Relaxed structures from a DFT study of the Si vacancy at the Si core of the basal 30° Shockley partial in SiC (P63mc)

They can include metastable forms and reference structures, such as a clean host or a free molecule. Learned potentials proposed many of the starting structures, and made any amorphous part.

The defect in the perfect supercell (C448Si447), relaxed in r2SCAN:
895
Lattice="18.6574 -20.1532 -1.5388 18.6574 20.1532 1.5388 0 0 12.3107" pbc="T T T"
Si 17.756 -17.637 0.012
C 17.764 -15.73 0.004
Si 15.988 -15.112 0.001
Si 21.325 -15.114 0
C 15.99 -13.225 0
C 21.324 -13.226 0
Si 14.214 -12.595 0
Si 19.546 -12.596 -0.002
Si 24.877 -12.596 0
C 14.215 -10.7 0
C 19.546 -10.701 -0.001
C 24.877 -10.701 0
Si 10.661 -10.078 0
Si 15.992 -10.077 0
Si 21.323 -10.078 -0.001
Si 26.654 -10.078 0
C 10.662 -8.189 0
C 15.992 -8.189 0
C 21.323 -8.189 0
C 26.653 -8.189 0
Si 7.108 -7.559 0
Si 12.438 -7.558 0
Si 17.769 -7.558 0
Si 23.1 -7.558 0
Si 28.43 -7.558 0.001
C 7.11 -5.665 0
C 12.439 -5.663 0
C 17.769 -5.663 0
C 23.1 -5.663 0
C 28.43 -5.664 0.001
Si 5.333 -5.042 0
Si 10.662 -5.04 0
Si 15.992 -5.04 0
Si 21.323 -5.04 0
Si 26.653 -5.04 0.001
Si 31.985 -5.04 0.001
C 5.334 -3.153 0
C 10.663 -3.151 0
C 15.993 -3.151 0
C 21.323 -3.151 0
C 26.653 -3.151 0.001
C 31.985 -3.15 0.002
Si 3.556 -2.525 0
Si 8.886 -2.52 0
Si 14.216 -2.52 0
Si 19.546 -2.52 0
Si 24.876 -2.52 0.001
Si 30.208 -2.52 0.001
C 35.348 -0.682 0.009
C 3.566 -0.628 -0.002
C 8.888 -0.625 0
C 14.216 -0.625 0
C 19.546 -0.625 0
C 24.876 -0.625 0
C 30.206 -0.625 0.001
Si 5.34 -0.002 -0.001
Si 10.664 -0.002 0
Si 15.993 -0.002 0
Si 21.323 -0.002 0
Si 26.652 -0.002 0.001
Si 31.984 -0.002 0.002
C 18.653 -18.263 1.54
Si 20.433 -17.636 1.535
C 15.1 -15.737 1.54
C 20.433 -15.74 1.536
Si 18.657 -15.113 1.54
C 13.325 -13.226 1.539
C 18.658 -13.225 1.538
C 23.989 -13.227 1.538
Si 16.88 -12.595 1.538
Si 22.212 -12.596 1.538
C 11.549 -10.701 1.539
C 16.88 -10.701 1.539
C 22.212 -10.701 1.538
Si 13.326 -10.077 1.539
Si 18.658 -10.077 1.538
Si 23.988 -10.078 1.539
C 7.997 -8.19 1.539
C 13.327 -8.189 1.539
C 18.657 -8.189 1.538
C 23.988 -8.189 1.539
C 29.319 -8.19 1.539
Si 9.773 -7.558 1.539
Si 15.104 -7.558 1.539
Si 20.434 -7.558 1.539
Si 25.765 -7.558 1.539
C 9.774 -5.664 1.539
C 15.104 -5.663 1.539
C 20.434 -5.663 1.539
C 25.765 -5.664 1.539
C 31.095 -5.664 1.54
Si 7.997 -5.04 1.539
Si 13.327 -5.04 1.539
Si 18.658 -5.04 1.539
Si 23.988 -5.04 1.539
Si 29.319 -5.04 1.54
C 7.998 -3.152 1.539
C 13.328 -3.151 1.539
C 18.658 -3.151 1.539
C 23.988 -3.151 1.539
C 29.318 -3.151 1.54
Si 6.222 -2.521 1.539
Si 11.551 -2.52 1.539
Si 16.881 -2.52 1.539
Si 22.211 -2.52 1.539
Si 27.541 -2.52 1.54
Si 32.873 -2.521 1.542
C 6.225 -0.626 1.538
C 11.552 -0.625 1.539
C 16.881 -0.625 1.539
C 22.211 -0.625 1.539
C 27.54 -0.625 1.54
C 32.86 -0.624 1.55
Si 2.68 0.007 1.525
Si 8 -0.002 1.538
Si 13.328 -0.002 1.539
Si 18.658 -0.002 1.539
Si 23.987 -0.002 1.539
Si 29.317 -0.002 1.54
C 2.67 1.889 1.536
C 7.999 1.887 1.538
C 13.328 1.887 1.539
C 18.658 1.887 1.539
C 23.987 1.887 1.539
C 29.317 1.887 1.54
C 34.642 1.893 1.545
Si 4.447 2.52 1.537
Si 9.775 2.518 1.539
Si 15.104 2.518 1.539
Si 20.434 2.518 1.539
Si 25.764 2.518 1.539
Si 31.094 2.519 1.54
C 4.445 4.414 1.538
C 9.774 4.413 1.539
C 15.104 4.413 1.539
C 20.434 4.412 1.539
C 25.764 4.413 1.539
C 31.094 4.414 1.539
Si 7.997 5.037 1.538
Si 13.327 5.037 1.539
Si 18.657 5.036 1.539
Si 23.988 5.036 1.539
Si 29.317 5.037 1.539
C 7.997 6.926 1.538
C 13.327 6.925 1.539
C 18.657 6.925 1.539
C 23.988 6.925 1.539
C 29.318 6.926 1.539
Si 11.55 7.556 1.539
Si 16.881 7.556 1.539
Si 22.211 7.556 1.539
Si 27.541 7.557 1.539
C 16.88 9.45 1.539
C 22.211 9.45 1.539
C 11.55 9.451 1.539
C 27.542 9.451 1.539
Si 13.327 10.074 1.539
Si 18.657 10.073 1.539
Si 23.988 10.073 1.539
C 13.326 11.963 1.54
C 18.658 11.961 1.539
C 23.989 11.961 1.539
Si 15.103 12.593 1.54
Si 20.434 12.592 1.539
C 15.103 14.487 1.54
C 20.434 14.487 1.539
Si 18.657 15.112 1.539
C 18.658 17.016 1.54
Si 16.877 17.625 1.545
Si 34.643 0.011 1.561
C 0.981 -0.696 1.699
Si 17.765 -17.632 3.078
C 17.767 -15.738 3.077
Si 15.99 -15.114 3.078
Si 21.323 -15.117 3.076
C 15.991 -13.226 3.077
C 21.323 -13.227 3.076
Si 14.214 -12.595 3.078
Si 19.546 -12.595 3.077
Si 24.877 -12.596 3.077
C 14.215 -10.701 3.078
C 19.546 -10.7 3.077
C 24.877 -10.702 3.077
Si 10.661 -10.078 3.078
Si 15.992 -10.077 3.077
Si 21.323 -10.077 3.077
Si 26.654 -10.078 3.078
C 10.662 -8.189 3.078
C 15.992 -8.188 3.077
C 21.323 -8.189 3.078
C 26.653 -8.189 3.078
Si 7.108 -7.559 3.078
Si 12.438 -7.558 3.078
Si 17.769 -7.558 3.077
Si 23.1 -7.558 3.078
Si 28.43 -7.559 3.078
C 7.109 -5.664 3.078
C 12.439 -5.663 3.078
C 17.769 -5.663 3.078
C 23.1 -5.663 3.078
C 28.43 -5.664 3.079
Si 5.332 -5.041 3.077
Si 10.662 -5.04 3.078
Si 15.993 -5.04 3.078
Si 21.323 -5.04 3.078
Si 26.653 -5.04 3.078
Si 31.983 -5.041 3.08
C 5.333 -3.152 3.077
C 10.663 -3.151 3.078
C 15.993 -3.151 3.078
C 21.323 -3.151 3.078
C 26.653 -3.151 3.078
C 31.983 -3.152 3.08
Si 3.554 -2.522 3.075
Si 8.886 -2.52 3.078
Si 14.216 -2.52 3.078
Si 19.546 -2.52 3.078
Si 24.876 -2.52 3.078
Si 30.206 -2.521 3.08
C 3.564 -0.626 3.078
C 8.887 -0.626 3.078
C 14.216 -0.625 3.078
C 19.546 -0.625 3.078
C 24.875 -0.625 3.078
C 30.201 -0.626 3.081
C 35.53 -0.628 3.087
Si 5.339 -0.001 3.077
Si 10.664 -0.002 3.078
Si 15.993 -0.002 3.078
Si 21.323 -0.002 3.078
Si 26.652 -0.002 3.078
Si 31.976 0 3.086
Si 37.295 0.008 3.081
C 5.333 1.888 3.076
C 10.663 1.887 3.077
C 15.993 1.887 3.078
C 21.323 1.887 3.078
C 26.652 1.887 3.078
C 31.979 1.889 3.081
Si 7.11 2.519 3.077
Si 12.44 2.518 3.078
Si 17.769 2.518 3.078
Si 23.099 2.518 3.078
Si 28.428 2.519 3.078
Si 33.754 2.523 3.082
C 7.109 4.413 3.077
C 12.439 4.413 3.078
C 17.769 4.413 3.078
C 23.099 4.413 3.078
C 28.429 4.413 3.078
Si 5.332 5.037 3.077
Si 10.662 5.037 3.078
Si 15.992 5.036 3.078
Si 21.323 5.036 3.078
Si 26.652 5.037 3.078
Si 31.981 5.039 3.079
C 10.662 6.925 3.078
C 15.992 6.925 3.078
C 21.323 6.925 3.078
C 26.653 6.925 3.078
Si 8.885 7.557 3.078
Si 14.215 7.556 3.078
Si 19.546 7.555 3.078
Si 24.876 7.556 3.078
Si 30.206 7.558 3.078
C 19.546 9.45 3.078
C 8.885 9.451 3.078
C 14.215 9.45 3.078
C 24.877 9.45 3.078
Si 10.662 10.075 3.078
Si 15.992 10.074 3.078
Si 21.323 10.074 3.078
Si 26.653 10.075 3.078
C 15.992 11.962 3.079
C 21.323 11.962 3.078
Si 12.438 12.594 3.078
Si 17.769 12.592 3.078
Si 23.101 12.592 3.078
C 17.769 14.487 3.078
C 23.103 14.485 3.077
Si 15.99 15.107 3.082
Si 21.327 15.106 3.078
C 15.99 16.991 3.085
C 21.33 16.988 3.076
Si 19.55 17.617 3.084
C 18.655 -18.264 4.614
Si 20.433 -17.635 4.614
C 15.101 -15.738 4.616
C 20.434 -15.74 4.615
Si 18.657 -15.114 4.614
C 13.326 -13.226 4.616
C 18.658 -13.226 4.615
C 23.989 -13.228 4.616
Si 16.88 -12.595 4.616
Si 22.212 -12.596 4.615
C 11.55 -10.701 4.617
C 16.881 -10.7 4.616
C 22.212 -10.701 4.616
Si 13.326 -10.077 4.616
Si 18.658 -10.077 4.616
Si 23.988 -10.078 4.616
C 7.996 -8.19 4.617
C 13.327 -8.189 4.616
C 18.658 -8.188 4.616
C 23.988 -8.189 4.616
C 29.318 -8.19 4.617
Si 9.773 -7.558 4.617
Si 15.104 -7.558 4.616
Si 20.434 -7.558 4.616
Si 25.765 -7.558 4.617
C 9.774 -5.664 4.616
C 15.104 -5.663 4.616
C 20.434 -5.663 4.617
C 25.765 -5.664 4.617
C 31.095 -5.665 4.618
Si 7.997 -5.04 4.616
Si 13.327 -5.04 4.616
Si 18.658 -5.039 4.616
Si 23.988 -5.04 4.617
Si 29.318 -5.04 4.618
C 7.997 -3.151 4.616
C 13.328 -3.151 4.616
C 18.658 -3.151 4.617
C 23.988 -3.151 4.617
C 29.317 -3.152 4.618
Si 6.22 -2.521 4.616
Si 11.551 -2.52 4.616
Si 16.881 -2.52 4.617
Si 22.211 -2.52 4.617
Si 27.541 -2.52 4.618
Si 32.871 -2.521 4.619
C 0.885 -0.626 4.623
C 6.223 -0.626 4.617
C 11.552 -0.625 4.616
C 16.881 -0.625 4.617
C 22.211 -0.625 4.617
C 27.539 -0.626 4.618
C 32.868 -0.625 4.621
Si 2.664 -0.003 4.613
Si 7.999 -0.002 4.616
Si 13.328 -0.002 4.616
Si 18.658 -0.002 4.617
Si 23.987 -0.002 4.617
Si 29.314 -0.001 4.619
Si 34.643 -0.001 4.623
C 2.664 1.886 4.613
C 7.998 1.887 4.616
C 13.328 1.887 4.616
C 18.658 1.887 4.617
C 23.987 1.887 4.617
C 29.316 1.888 4.618
C 34.646 1.889 4.618
Si 4.442 2.518 4.614
Si 9.775 2.518 4.616
Si 15.104 2.518 4.617
Si 20.434 2.518 4.617
Si 25.764 2.518 4.617
Si 31.091 2.52 4.618
C 4.442 4.413 4.615
C 9.774 4.413 4.616
C 15.104 4.413 4.617
C 20.434 4.412 4.617
C 25.764 4.413 4.617
C 31.093 4.415 4.617
Si 7.997 5.037 4.616
Si 13.327 5.036 4.617
Si 18.657 5.036 4.617
Si 23.987 5.037 4.617
Si 29.317 5.038 4.617
C 7.997 6.926 4.616
C 13.327 6.925 4.617
C 18.657 6.925 4.617
C 23.988 6.925 4.617
C 29.318 6.926 4.617
Si 11.55 7.556 4.617
Si 16.881 7.556 4.617
Si 22.211 7.556 4.617
Si 27.541 7.557 4.617
C 16.88 9.45 4.617
C 11.55 9.451 4.617
C 22.211 9.45 4.617
C 27.542 9.451 4.617
Si 13.327 10.074 4.617
Si 18.657 10.073 4.617
Si 23.988 10.074 4.617
C 13.326 11.962 4.617
C 18.657 11.962 4.617
C 23.989 11.962 4.617
Si 15.103 12.592 4.618
Si 20.435 12.592 4.617
C 15.102 14.485 4.62
C 20.434 14.486 4.617
Si 18.655 15.106 4.62
C 18.652 16.988 4.622
Si 16.879 17.628 4.619
Si 17.765 -17.629 6.149
C 17.767 -15.736 6.151
Si 15.99 -15.113 6.154
Si 21.323 -15.116 6.153
C 15.991 -13.225 6.155
C 21.323 -13.227 6.154
Si 14.214 -12.595 6.155
Si 19.547 -12.594 6.154
Si 24.877 -12.596 6.154
C 14.215 -10.7 6.155
C 19.546 -10.7 6.154
C 24.877 -10.701 6.155
Si 10.661 -10.078 6.155
Si 15.992 -10.077 6.155
Si 21.323 -10.077 6.154
Si 26.654 -10.078 6.155
C 10.662 -8.189 6.155
C 15.992 -8.188 6.155
C 21.323 -8.188 6.155
C 26.653 -8.189 6.156
Si 7.108 -7.559 6.155
Si 12.438 -7.558 6.155
Si 17.769 -7.558 6.155
Si 23.1 -7.558 6.155
Si 28.43 -7.559 6.156
C 7.108 -5.664 6.155
C 12.439 -5.663 6.155
C 17.769 -5.663 6.155
C 23.1 -5.663 6.156
C 28.43 -5.664 6.157
Si 5.331 -5.04 6.155
Si 10.662 -5.04 6.155
Si 15.992 -5.039 6.155
Si 21.323 -5.04 6.155
Si 26.653 -5.04 6.156
Si 31.983 -5.041 6.157
C 5.331 -3.151 6.155
C 10.663 -3.151 6.155
C 15.993 -3.151 6.155
C 21.323 -3.151 6.155
C 26.652 -3.151 6.156
C 31.982 -3.152 6.158
Si 3.553 -2.52 6.155
Si 8.886 -2.52 6.155
Si 14.216 -2.52 6.155
Si 19.546 -2.52 6.155
Si 24.876 -2.52 6.156
Si 30.206 -2.521 6.157
C 3.554 -0.625 6.154
C 8.888 -0.626 6.154
C 14.216 -0.625 6.155
C 19.546 -0.625 6.155
C 24.875 -0.626 6.156
C 30.204 -0.625 6.157
C 35.534 -0.625 6.158
Si 5.332 -0.002 6.154
Si 10.664 -0.002 6.155
Si 15.993 -0.002 6.155
Si 21.323 -0.002 6.156
Si 26.651 -0.001 6.156
Si 31.98 -0.001 6.157
Si 37.309 0.001 6.156
C 5.331 1.887 6.154
C 10.663 1.887 6.155
C 15.993 1.887 6.155
C 21.323 1.887 6.156
C 26.651 1.887 6.156
C 31.98 1.888 6.156
Si 7.109 2.518 6.154
Si 12.44 2.518 6.155
Si 17.769 2.518 6.155
Si 23.099 2.518 6.156
Si 28.427 2.519 6.156
Si 33.757 2.521 6.155
C 7.108 4.413 6.155
C 12.439 4.413 6.155
C 17.769 4.413 6.156
C 23.099 4.413 6.156
C 28.428 4.414 6.156
Si 5.331 5.037 6.154
Si 10.662 5.037 6.155
Si 15.992 5.036 6.155
Si 21.323 5.036 6.156
Si 26.652 5.037 6.156
Si 31.982 5.039 6.155
C 10.662 6.925 6.155
C 15.992 6.925 6.156
C 21.323 6.925 6.156
C 26.653 6.926 6.156
Si 8.885 7.557 6.155
Si 14.215 7.556 6.156
Si 19.546 7.556 6.156
Si 24.876 7.556 6.156
Si 30.206 7.557 6.155
C 19.546 9.45 6.156
C 8.885 9.451 6.155
C 14.215 9.45 6.156
C 24.877 9.451 6.156
Si 10.661 10.075 6.156
Si 15.992 10.073 6.156
Si 21.323 10.074 6.156
Si 26.653 10.075 6.156
C 15.991 11.961 6.157
C 21.323 11.962 6.156
Si 12.438 12.594 6.156
Si 17.768 12.591 6.157
Si 23.1 12.594 6.155
C 17.767 14.484 6.158
C 23.1 14.489 6.155
Si 15.991 15.111 6.158
Si 21.322 15.113 6.155
C 15.99 17.001 6.159
C 21.322 17.002 6.154
Si 19.543 17.63 6.154
Si 18.642 -20.138 7.692
C 18.654 -18.258 7.686
Si 20.434 -17.633 7.693
C 15.1 -15.736 7.691
C 20.434 -15.738 7.693
Si 18.657 -15.11 7.689
C 13.325 -13.226 7.694
C 18.658 -13.223 7.692
C 23.989 -13.227 7.693
Si 16.88 -12.594 7.693
Si 22.212 -12.595 7.692
C 11.549 -10.701 7.694
C 16.88 -10.7 7.694
C 22.212 -10.701 7.693
Si 13.326 -10.077 7.694
Si 18.658 -10.077 7.694
Si 23.988 -10.078 7.694
C 7.996 -8.19 7.694
C 13.327 -8.188 7.694
C 18.658 -8.188 7.694
C 23.988 -8.189 7.694
C 29.318 -8.19 7.695
Si 9.773 -7.558 7.694
Si 15.104 -7.558 7.694
Si 20.434 -7.558 7.694
Si 25.765 -7.558 7.694
C 9.774 -5.664 7.694
C 15.104 -5.663 7.694
C 20.434 -5.663 7.694
C 25.765 -5.664 7.695
C 31.095 -5.664 7.696
Si 7.997 -5.04 7.694
Si 13.327 -5.04 7.694
Si 18.658 -5.04 7.694
Si 23.988 -5.04 7.695
Si 29.318 -5.04 7.695
C 7.998 -3.151 7.694
C 13.328 -3.151 7.694
C 18.658 -3.151 7.694
C 23.988 -3.151 7.695
C 29.318 -3.151 7.696
Si 6.221 -2.521 7.693
Si 11.551 -2.52 7.694
Si 16.881 -2.52 7.694
Si 22.211 -2.52 7.694
Si 27.541 -2.52 7.695
Si 32.871 -2.521 7.696
C 0.887 -0.624 7.689
C 6.225 -0.626 7.691
C 11.552 -0.625 7.694
C 16.881 -0.625 7.694
C 22.211 -0.625 7.695
C 27.539 -0.625 7.695
C 32.869 -0.625 7.695
Si 2.666 -0.002 7.695
Si 8 -0.002 7.692
Si 13.328 -0.002 7.694
Si 18.658 -0.002 7.694
Si 23.987 -0.002 7.695
Si 29.315 -0.001 7.695
Si 34.645 0 7.694
C 2.665 1.887 7.693
C 7.998 1.887 7.693
C 13.328 1.887 7.694
C 18.658 1.887 7.694
C 23.987 1.887 7.695
C 29.316 1.888 7.695
C 34.646 1.89 7.693
Si 4.443 2.518 7.693
Si 9.775 2.518 7.693
Si 15.104 2.518 7.694
Si 20.434 2.518 7.694
Si 25.764 2.518 7.695
Si 31.091 2.52 7.694
C 4.443 4.413 7.693
C 9.774 4.413 7.694
C 15.104 4.413 7.694
C 20.434 4.412 7.694
C 25.764 4.413 7.695
C 31.093 4.415 7.694
Si 7.997 5.037 7.693
Si 13.327 5.036 7.694
Si 18.657 5.036 7.694
Si 23.987 5.037 7.695
Si 29.317 5.038 7.694
C 7.997 6.926 7.694
C 13.327 6.925 7.694
C 18.657 6.925 7.694
C 23.988 6.925 7.694
C 29.318 6.926 7.694
Si 11.55 7.556 7.694
Si 16.881 7.555 7.695
Si 22.211 7.556 7.694
Si 27.541 7.557 7.694
C 16.881 9.45 7.695
C 11.55 9.451 7.694
C 22.211 9.45 7.695
C 27.542 9.451 7.694
Si 13.327 10.074 7.695
Si 18.658 10.073 7.695
Si 23.988 10.075 7.694
C 13.326 11.963 7.695
C 18.658 11.961 7.695
C 23.988 11.963 7.694
Si 15.103 12.593 7.695
Si 20.434 12.594 7.695
C 15.102 14.488 7.696
C 20.434 14.489 7.695
Si 18.657 15.112 7.695
C 18.657 17.001 7.696
Si 16.88 17.632 7.697
Si 17.756 -17.629 9.212
C 17.762 -15.725 9.222
Si 15.987 -15.11 9.23
Si 21.326 -15.113 9.23
C 15.99 -13.223 9.232
C 21.324 -13.225 9.231
Si 14.213 -12.594 9.233
Si 19.546 -12.596 9.232
Si 24.877 -12.596 9.232
C 14.214 -10.7 9.233
C 19.546 -10.701 9.232
C 24.877 -10.701 9.233
Si 10.661 -10.078 9.233
Si 15.992 -10.077 9.233
Si 21.323 -10.077 9.232
Si 26.654 -10.078 9.233
C 10.662 -8.189 9.233
C 15.992 -8.188 9.233
C 21.323 -8.189 9.233
C 26.653 -8.189 9.233
Si 7.108 -7.559 9.233
Si 12.438 -7.558 9.233
Si 17.769 -7.558 9.233
Si 23.1 -7.558 9.233
Si 28.43 -7.558 9.234
C 7.109 -5.664 9.233
C 12.439 -5.663 9.233
C 17.769 -5.663 9.233
C 23.1 -5.663 9.233
C 28.43 -5.664 9.234
Si 5.332 -5.041 9.233
Si 10.662 -5.04 9.233
Si 15.993 -5.04 9.233
Si 21.323 -5.04 9.233
Si 26.653 -5.04 9.234
Si 31.984 -5.04 9.234
C 5.333 -3.152 9.233
C 10.663 -3.151 9.233
C 15.993 -3.151 9.233
C 21.323 -3.151 9.233
C 26.653 -3.151 9.234
C 31.984 -3.151 9.235
Si 3.556 -2.521 9.235
Si 8.886 -2.52 9.232
Si 14.216 -2.52 9.233
Si 19.546 -2.52 9.233
Si 24.876 -2.52 9.234
Si 30.207 -2.521 9.234
C 3.57 -0.625 9.227
C 8.887 -0.625 9.232
C 14.216 -0.625 9.233
C 19.546 -0.625 9.233
C 24.875 -0.625 9.234
C 30.203 -0.625 9.233
C 35.535 -0.624 9.231
Si 5.342 0 9.23
Si 10.664 -0.002 9.232
Si 15.993 -0.002 9.233
Si 21.323 -0.002 9.233
Si 26.652 -0.002 9.234
Si 31.979 0 9.23
C 5.336 1.888 9.231
C 10.663 1.887 9.232
C 15.993 1.887 9.233
C 21.322 1.887 9.233
C 26.652 1.887 9.234
C 31.98 1.889 9.232
Si 7.111 2.519 9.231
Si 12.44 2.518 9.233
Si 17.769 2.518 9.233
Si 23.099 2.518 9.233
Si 28.429 2.519 9.234
Si 33.754 2.523 9.229
C 7.11 4.414 9.232
C 12.439 4.413 9.233
C 17.769 4.413 9.233
C 23.099 4.413 9.233
C 28.429 4.413 9.233
Si 5.333 5.038 9.231
Si 10.662 5.037 9.233
Si 15.992 5.036 9.233
Si 21.323 5.036 9.233
Si 26.652 5.037 9.233
Si 31.981 5.039 9.232
C 10.662 6.925 9.233
C 15.992 6.925 9.233
C 21.323 6.925 9.233
C 26.653 6.925 9.233
Si 8.885 7.557 9.233
Si 14.215 7.556 9.233
Si 19.546 7.556 9.233
Si 24.876 7.556 9.233
Si 30.206 7.558 9.233
C 19.546 9.45 9.234
C 8.885 9.451 9.233
C 14.215 9.45 9.233
C 24.877 9.451 9.233
Si 10.661 10.075 9.233
Si 15.992 10.073 9.233
Si 21.323 10.074 9.233
Si 26.653 10.075 9.233
C 15.992 11.961 9.234
C 21.323 11.962 9.233
Si 12.438 12.594 9.234
Si 17.768 12.592 9.233
Si 23.1 12.594 9.233
C 17.768 14.486 9.233
C 23.1 14.489 9.233
Si 15.991 15.112 9.235
Si 21.323 15.113 9.234
C 15.991 17.002 9.236
C 21.323 17.003 9.234
Si 19.544 17.632 9.236
C 0.991 -0.682 10.613
C 18.652 -18.067 10.762
Si 20.452 -17.638 10.767
C 15.103 -15.738 10.771
C 20.441 -15.731 10.769
Si 18.656 -15.121 10.769
C 13.326 -13.226 10.772
C 18.657 -13.228 10.771
C 23.989 -13.227 10.771
Si 16.881 -12.596 10.771
Si 22.212 -12.595 10.771
C 11.549 -10.701 10.772
C 16.88 -10.701 10.771
C 22.212 -10.701 10.771
Si 13.326 -10.077 10.772
Si 18.657 -10.077 10.771
Si 23.988 -10.078 10.771
C 7.997 -8.19 10.772
C 13.327 -8.188 10.772
C 18.657 -8.189 10.772
C 23.988 -8.189 10.772
C 29.319 -8.19 10.772
Si 9.773 -7.558 10.772
Si 15.104 -7.558 10.772
Si 20.434 -7.558 10.772
Si 25.765 -7.558 10.772
C 9.774 -5.664 10.772
C 15.104 -5.663 10.772
C 20.434 -5.663 10.772
C 25.765 -5.664 10.773
C 31.095 -5.664 10.773
Si 7.997 -5.04 10.772
Si 13.327 -5.04 10.772
Si 18.658 -5.04 10.772
Si 23.988 -5.04 10.772
Si 29.319 -5.04 10.773
C 7.999 -3.152 10.771
C 13.328 -3.151 10.772
C 18.658 -3.151 10.772
C 23.988 -3.151 10.772
C 29.319 -3.151 10.773
Si 6.222 -2.521 10.771
Si 11.551 -2.52 10.772
Si 16.881 -2.52 10.772
Si 22.211 -2.52 10.772
Si 27.542 -2.52 10.773
Si 32.875 -2.52 10.773
C 6.226 -0.626 10.77
C 11.552 -0.625 10.771
C 16.881 -0.625 10.772
C 22.211 -0.625 10.772
C 27.541 -0.625 10.773
C 32.865 -0.624 10.768
Si 2.688 0.011 10.777
Si 8.001 -0.001 10.771
Si 13.328 -0.002 10.772
Si 18.658 -0.002 10.772
Si 23.987 -0.002 10.772
Si 29.317 -0.001 10.773
Si 34.651 0.014 10.758
C 2.675 1.893 10.768
C 7.999 1.887 10.771
C 13.328 1.887 10.772
C 18.657 1.887 10.772
C 23.987 1.887 10.772
C 29.317 1.887 10.773
C 34.643 1.895 10.766
Si 4.45 2.522 10.769
Si 9.775 2.519 10.771
Si 15.104 2.518 10.772
Si 20.434 2.518 10.772
Si 25.764 2.518 10.773
Si 31.094 2.519 10.772
C 4.446 4.415 10.77
C 9.774 4.413 10.771
C 15.104 4.413 10.772
C 20.434 4.412 10.772
C 25.764 4.413 10.772
C 31.094 4.414 10.772
Si 7.998 5.037 10.771
Si 13.327 5.036 10.772
Si 18.657 5.036 10.772
Si 23.988 5.036 10.772
Si 29.317 5.037 10.772
C 7.997 6.926 10.771
C 13.327 6.925 10.772
C 18.657 6.925 10.772
C 23.988 6.925 10.772
C 29.318 6.926 10.772
Si 11.55 7.556 10.772
Si 16.881 7.556 10.772
Si 22.211 7.556 10.772
Si 27.541 7.557 10.772
C 16.881 9.45 10.772
C 11.55 9.451 10.772
C 22.211 9.45 10.772
C 27.542 9.451 10.772
Si 13.326 10.074 10.772
Si 18.657 10.074 10.772
Si 23.988 10.074 10.772
C 13.326 11.963 10.773
C 18.657 11.962 10.773
C 23.989 11.962 10.771
Si 15.103 12.593 10.772
Si 20.435 12.593 10.772
C 15.102 14.486 10.772
C 20.435 14.487 10.772
Si 18.657 15.109 10.771
C 18.655 16.994 10.772
Si 16.881 17.631 10.776
C 5.335 1.888 12.309
C 10.663 1.887 12.31
C 15.993 1.887 12.311
C 21.323 1.887 12.311
C 26.652 1.887 12.311
C 31.983 1.888 12.311
Si 7.111 2.519 12.31
Si 12.44 2.518 12.311
Si 17.769 2.518 12.311
Si 23.099 2.518 12.311
Si 28.429 2.518 12.311
Si 33.759 2.521 12.311
C 7.109 4.414 12.31
C 12.439 4.413 12.311
C 17.769 4.413 12.311
C 23.099 4.413 12.311
C 28.429 4.413 12.311
Si 5.333 5.038 12.31
Si 10.662 5.037 12.31
Si 15.992 5.036 12.311
Si 21.323 5.036 12.311
Si 26.653 5.037 12.311
Si 31.982 5.038 12.311
C 10.662 6.925 12.311
C 15.992 6.925 12.311
C 21.323 6.925 12.311
C 26.653 6.925 12.311
Si 8.885 7.557 12.31
Si 14.215 7.556 12.311
Si 19.546 7.556 12.311
Si 24.876 7.556 12.311
Si 30.206 7.557 12.311
C 19.546 9.45 12.311
C 8.885 9.451 12.311
C 14.215 9.45 12.311
C 24.877 9.45 12.311
Si 10.662 10.075 12.311
Si 15.992 10.074 12.311
Si 21.323 10.074 12.311
Si 26.653 10.075 12.311
C 15.992 11.962 12.311
C 21.323 11.962 12.311
Si 12.438 12.594 12.312
Si 17.769 12.592 12.312
Si 23.101 12.592 12.311
C 17.769 14.488 12.312
C 23.103 14.485 12.311
Si 15.991 15.109 12.31
Si 21.326 15.107 12.311
C 15.992 16.994 12.31
C 21.33 16.991 12.312
Si 19.552 17.625 12.31
